Relaxed structures from a DFT study of P on O's site in HfO2 (P21/c); at a 3-fold site of O

They can include metastable forms, forms that only their symmetry keeps from distorting, and reference structures, such as a clean host or a free molecule. Many lattices were held, and may come from another functional. Learned potentials proposed many of the starting structures, and made any amorphous part.

A supercell with the defect (32 Hf, 63 O and 1 P atoms, charge +1), relaxed in r2SCAN:
96
Lattice="1.7293 0 -10.4475 9.3624 0 5.2101 -5.1136 -10.3633 0.0068" pbc="T T T"
Hf -2.66 -10.338 -8.924
O -0.603 -5.827 -8.751
O 4.336 -0.822 -8.706
P -1.524 -8.206 -8.383
O 1.167 -9.042 -7.935
O 1.082 -3.814 -7.922
O 1.626 -6.504 -7.713
O 1.521 -1.346 -7.7
O -1.661 -9.459 -7.133
O 3.382 -4.301 -7.014
Hf -0.018 -5.374 -6.763
Hf 5.175 -0.257 -6.767
Hf 5.082 -5.388 -6.748
Hf 2.245 -8.001 -6.28
Hf 2.195 -2.805 -6.285
Hf 7.291 -2.826 -6.331
O 3.906 -1.674 -6.051
O 3.986 -6.942 -6.023
O -1.243 -6.805 -5.964
O 0.636 -9.122 -5.355
O 5.845 -9.155 -5.337
O 0.622 -3.932 -5.33
O 5.718 -3.946 -5.334
O 1.121 -6.456 -5.134
O 6.293 -6.472 -5.088
O 6.233 -1.266 -5.142
O 1.111 -1.249 -5.109
O -2.162 -8.679 -4.47
O 2.958 -8.643 -4.398
O 2.927 -3.441 -4.408
O 7.971 -3.391 -4.41
Hf 9.711 -2.425 -4.158
Hf -0.463 -7.557 -4.149
Hf 4.694 -7.563 -4.092
Hf -0.452 -2.399 -4.14
Hf 4.655 -2.364 -4.135
Hf 1.762 -10.158 -3.702
Hf -3.358 -10.142 -3.699
Hf 1.747 -4.984 -3.712
Hf 6.888 -4.957 -3.695
O 3.461 -6.053 -3.452
O 3.48 -0.851 -3.419
O 8.611 -0.856 -3.443
O -1.686 -6.116 -3.349
O 5.201 -9.081 -2.677
O 0.182 -9.031 -2.734
O 0.146 -3.876 -2.716
O 5.292 -3.814 -2.724
O 0.664 -6.525 -2.526
O 5.689 -6.417 -2.481
O 0.69 -1.353 -2.515
O 5.796 -1.326 -2.523
O 2.46 -9.538 -1.781
O 2.459 -4.327 -1.821
O 7.607 -4.317 -1.809
O -2.638 -9.493 -1.739
Hf -0.913 -5.433 -1.502
Hf 4.183 -5.358 -1.524
Hf 4.218 -0.208 -1.536
Hf 9.308 -0.209 -1.502
Hf 1.339 -7.984 -1.127
Hf 6.388 -7.888 -1.095
Hf 1.303 -2.824 -1.111
Hf 6.426 -2.804 -1.102
O 3.066 -6.93 -0.84
O 8.159 -1.758 -0.821
O 3.047 -1.74 -0.843
O -2.06 -7.011 -0.69
O -0.24 -9.081 -0.103
O 4.85 -9.099 -0.097
O -0.272 -3.932 -0.101
O 4.857 -3.909 -0.114
O 0.349 -6.37 0.062
O 5.347 -6.421 0.116
O 0.198 -1.329 0.075
O 5.36 -1.238 0.085
O 2.044 -8.605 0.812
O 7.173 -3.466 0.816
O 2.062 -3.426 0.796
Hf 3.774 -7.554 1.072
Hf -1.06 -7.505 1.138
Hf 3.788 -2.361 1.051
Hf 0.937 -10.159 1.507
Hf 6.006 -4.959 1.523
Hf 0.918 -4.914 1.525
O 2.635 -6.013 1.789
O 7.761 -0.862 1.77
O 4.435 -9.022 2.488
O 4.435 -3.845 2.489
O 4.92 -6.528 2.719
O 4.933 -1.347 2.689
O 1.679 -9.521 3.434
O 6.716 -4.374 3.457
Hf 8.482 -0.246 3.669
Hf 5.537 -7.944 4.068
O 7.287 -1.76 4.366

A supercell with the defect (32 Hf, 63 O and 1 P atoms, charge +1), relaxed in HSE06:
96
Lattice="1.7293 0 -10.4475 9.3624 0 5.2101 -5.1136 -10.3633 0.0068" pbc="T T T"
Hf -2.66 -10.342 -8.92
O -0.612 -5.837 -8.732
O 4.327 -0.837 -8.69
P -1.528 -8.209 -8.38
O 1.174 -9.042 -7.941
O 1.093 -3.816 -7.929
O 1.617 -6.503 -7.709
O 1.514 -1.343 -7.695
O -1.657 -9.456 -7.14
O 3.393 -4.286 -7.033
Hf -0.024 -5.373 -6.764
Hf 5.169 -0.26 -6.765
Hf 5.076 -5.389 -6.75
Hf 2.249 -8.002 -6.279
Hf 2.199 -2.806 -6.286
Hf 7.295 -2.828 -6.333
O 3.975 -6.924 -6.004
O -1.247 -6.799 -5.956
O 3.898 -1.665 -6.036
O 0.649 -9.124 -5.361
O 5.859 -9.159 -5.343
O 0.632 -3.929 -5.338
O 5.73 -3.948 -5.343
O 1.111 -6.458 -5.127
O 6.285 -6.478 -5.079
O 1.101 -1.25 -5.102
O 6.222 -1.27 -5.135
O -2.154 -8.688 -4.481
O 2.97 -8.661 -4.416
O 2.938 -3.458 -4.426
O 7.983 -3.411 -4.429
Hf 9.706 -2.426 -4.159
Hf -0.467 -7.557 -4.149
Hf 4.691 -7.563 -4.09
Hf -0.456 -2.398 -4.141
Hf 4.65 -2.365 -4.135
Hf 1.766 -10.159 -3.702
Hf -3.354 -10.14 -3.7
Hf 1.751 -4.984 -3.712
Hf 6.891 -4.957 -3.696
O 3.45 -6.07 -3.434
O 3.471 -0.864 -3.405
O 8.599 -0.876 -3.425
O -1.692 -6.128 -3.337
O 5.208 -9.087 -2.682
O 0.193 -9.032 -2.74
O 0.158 -3.877 -2.723
O 5.304 -3.815 -2.733
O 0.655 -6.523 -2.52
O 5.682 -6.42 -2.476
O 0.679 -1.351 -2.507
O 5.785 -1.323 -2.516
O -2.63 -9.479 -1.751
O 2.472 -9.52 -1.8
O 2.472 -4.309 -1.839
O 7.615 -4.302 -1.821
Hf -0.915 -5.434 -1.503
Hf 4.178 -5.359 -1.526
Hf 4.214 -0.207 -1.537
Hf 9.305 -0.207 -1.503
Hf 1.342 -7.985 -1.127
Hf 6.392 -7.886 -1.093
Hf 1.307 -2.824 -1.112
Hf 6.429 -2.803 -1.102
O 3.056 -6.913 -0.823
O 3.037 -1.724 -0.827
O 8.147 -1.739 -0.802
O -2.068 -7.002 -0.677
O -0.232 -9.075 -0.107
O 4.86 -9.097 -0.103
O -0.262 -3.931 -0.109
O 4.867 -3.908 -0.123
O 0.339 -6.372 0.068
O 5.34 -6.424 0.121
O 0.187 -1.331 0.084
O 5.349 -1.237 0.092
O 2.057 -8.624 0.793
O 7.182 -3.481 0.799
O 2.073 -3.444 0.777
Hf 3.784 -2.36 1.049
Hf 3.771 -7.554 1.071
Hf -1.062 -7.503 1.142
Hf 0.94 -10.158 1.508
Hf 6.012 -4.958 1.522
Hf 0.923 -4.913 1.524
O 2.626 -6.029 1.805
O 7.748 -0.88 1.788
O 4.446 -9.023 2.482
O 4.447 -3.848 2.48
O 4.912 -6.527 2.727
O 4.922 -1.346 2.697
O 1.691 -9.503 3.416
O 6.728 -4.359 3.439
Hf 8.477 -0.248 3.67
Hf 5.539 -7.943 4.067
O 7.276 -1.745 4.384

A supercell with the defect (32 Hf, 63 O and 1 P atoms, charge +1), relaxed in PBEsol:
96
Lattice="1.7293 0 -10.4475 9.3624 0 5.2101 -5.1136 -10.3633 0.0068" pbc="T T T"
Hf -2.663 -10.33 -8.922
O -0.615 -5.842 -8.749
O 4.334 -0.816 -8.707
P -1.526 -8.18 -8.38
O 1.16 -9.041 -7.934
O 1.081 -3.817 -7.923
O 1.627 -6.503 -7.714
O 1.52 -1.349 -7.704
O -1.666 -9.461 -7.137
O 3.385 -4.301 -7.016
Hf -0.017 -5.381 -6.764
Hf 5.173 -0.258 -6.768
Hf 5.085 -5.394 -6.747
Hf 2.243 -8.005 -6.28
Hf 2.194 -2.811 -6.286
Hf 7.289 -2.83 -6.332
O 3.904 -1.674 -6.051
O 3.984 -6.942 -6.02
O -1.244 -6.81 -5.969
O 0.638 -9.123 -5.352
O 5.845 -9.156 -5.335
O 0.623 -3.934 -5.33
O 5.719 -3.947 -5.331
O 1.119 -6.456 -5.136
O 6.292 -6.469 -5.091
O 6.233 -1.266 -5.142
O 1.112 -1.25 -5.11
O -2.16 -8.679 -4.472
O 2.962 -8.644 -4.4
O 2.93 -3.443 -4.41
O 7.977 -3.396 -4.414
Hf 9.715 -2.419 -4.158
Hf -0.461 -7.552 -4.149
Hf 4.702 -7.56 -4.091
Hf -0.449 -2.395 -4.14
Hf 4.657 -2.359 -4.136
Hf 1.76 -10.153 -3.704
Hf -3.361 -10.137 -3.698
Hf 1.747 -4.981 -3.713
Hf 6.883 -4.952 -3.695
O -1.686 -6.113 -3.352
O 3.46 -6.056 -3.448
O 3.478 -0.852 -3.419
O 8.609 -0.856 -3.441
O 5.202 -9.079 -2.674
O 0.183 -9.03 -2.733
O 0.148 -3.876 -2.715
O 5.293 -3.813 -2.722
O 0.664 -6.526 -2.528
O 5.692 -6.417 -2.483
O 0.689 -1.354 -2.517
O 5.795 -1.326 -2.524
O 2.463 -9.539 -1.783
O 2.462 -4.327 -1.823
O 7.61 -4.317 -1.81
O -2.636 -9.493 -1.742
Hf -0.91 -5.437 -1.503
Hf 4.183 -5.364 -1.522
Hf 4.22 -0.214 -1.537
Hf 9.311 -0.215 -1.501
Hf 1.337 -7.99 -1.128
Hf 6.383 -7.894 -1.092
Hf 1.3 -2.828 -1.112
Hf 6.423 -2.808 -1.102
O 3.064 -6.931 -0.837
O 8.157 -1.758 -0.819
O 3.045 -1.74 -0.842
O -2.057 -7.011 -0.692
O -0.239 -9.082 -0.102
O 4.849 -9.102 -0.094
O -0.271 -3.932 -0.101
O 4.858 -3.91 -0.112
O 0.351 -6.368 0.06
O 5.346 -6.42 0.115
O 0.199 -1.326 0.073
O 5.359 -1.238 0.084
O 2.045 -8.604 0.812
O 7.176 -3.465 0.813
O 2.064 -3.426 0.794
Hf -1.055 -7.507 1.136
Hf 3.776 -7.55 1.075
Hf 3.788 -2.355 1.052
Hf 0.935 -10.156 1.507
Hf 6.004 -4.953 1.523
Hf 0.916 -4.91 1.524
O 2.634 -6.012 1.792
O 7.759 -0.863 1.771
O 4.435 -9.022 2.492
O 4.435 -3.844 2.491
O 4.922 -6.53 2.718
O 4.932 -1.347 2.688
O 1.678 -9.521 3.431
O 6.72 -4.372 3.452
Hf 8.483 -0.251 3.67
Hf 5.538 -7.949 4.073
O 7.285 -1.759 4.369

A supercell with the defect (32 Hf, 63 O and 1 P atoms, charge +1), relaxed in RPBE:
96
Lattice="1.7293 0 -10.4475 9.3624 0 5.2101 -5.1136 -10.3633 0.0068" pbc="T T T"
Hf -2.65 -10.324 -8.934
O -0.593 -5.815 -8.786
O 4.365 -0.768 -8.756
P -1.533 -8.167 -8.393
O 1.15 -9.036 -7.929
O 1.066 -3.809 -7.913
O 1.641 -6.505 -7.721
O 1.54 -1.346 -7.712
O -1.668 -9.455 -7.13
O 3.36 -4.336 -6.978
Hf -0.015 -5.381 -6.766
Hf 5.178 -0.246 -6.777
Hf 5.087 -5.39 -6.746
Hf 2.244 -7.998 -6.28
Hf 2.192 -2.804 -6.284
Hf 7.286 -2.823 -6.328
O 4.012 -6.98 -6.058
O 3.92 -1.693 -6.088
O -1.236 -6.821 -5.977
O 5.822 -9.153 -5.326
O 0.62 -9.121 -5.348
O 0.608 -3.94 -5.323
O 5.702 -3.95 -5.321
O 6.245 -1.257 -5.153
O 1.133 -6.452 -5.146
O 6.309 -6.468 -5.09
O 1.126 -1.246 -5.119
O -2.178 -8.661 -4.446
O 2.934 -8.604 -4.363
O 2.904 -3.407 -4.374
O 7.946 -3.352 -4.371
Hf 9.716 -2.42 -4.158
Hf -0.461 -7.557 -4.149
Hf 4.701 -7.563 -4.09
Hf -0.449 -2.402 -4.142
Hf 4.658 -2.363 -4.138
Hf 1.759 -10.156 -3.705
Hf -3.365 -10.144 -3.695
Hf 1.744 -4.985 -3.712
Hf 6.885 -4.957 -3.692
O 3.483 -6.017 -3.488
O 8.638 -0.815 -3.48
O -1.674 -6.091 -3.37
O 3.498 -0.823 -3.448
O 5.194 -9.069 -2.664
O 0.168 -9.03 -2.725
O 0.127 -3.874 -2.708
O 5.273 -3.811 -2.712
O 0.677 -6.53 -2.537
O 5.696 -6.414 -2.484
O 0.704 -1.361 -2.526
O 5.812 -1.332 -2.534
O 2.427 -4.37 -1.782
O 7.589 -4.35 -1.782
O 2.436 -9.578 -1.744
O -2.66 -9.531 -1.7
Hf -0.912 -5.431 -1.501
Hf 4.181 -5.357 -1.52
Hf 4.221 -0.212 -1.537
Hf 9.311 -0.212 -1.503
Hf 1.337 -7.986 -1.129
Hf 6.378 -7.89 -1.092
Hf 1.299 -2.825 -1.112
Hf 6.422 -2.806 -1.103
O 3.091 -6.971 -0.874
O 3.071 -1.782 -0.88
O 8.185 -1.798 -0.86
O -2.042 -7.035 -0.717
O -0.252 -9.092 -0.099
O 4.835 -9.106 -0.085
O -0.286 -3.934 -0.092
O 4.843 -3.914 -0.101
O 0.364 -6.366 0.051
O 5.354 -6.415 0.114
O 0.212 -1.32 0.061
O 5.377 -1.238 0.075
O 2.033 -3.382 0.837
O 7.151 -3.434 0.849
O 2.015 -8.563 0.851
Hf 3.775 -7.553 1.077
Hf -1.057 -7.513 1.128
Hf 3.789 -2.359 1.05
Hf 0.934 -10.161 1.504
Hf 5.998 -4.957 1.53
Hf 0.913 -4.913 1.526
O 7.788 -0.822 1.729
O 2.66 -5.973 1.755
O 4.419 -9.021 2.502
O 4.416 -3.837 2.502
O 4.934 -6.535 2.714
O 4.946 -1.348 2.678
O 1.649 -9.562 3.47
O 6.688 -4.407 3.496
Hf 8.484 -0.245 3.667
Hf 5.539 -7.952 4.082
O 7.309 -1.797 4.331
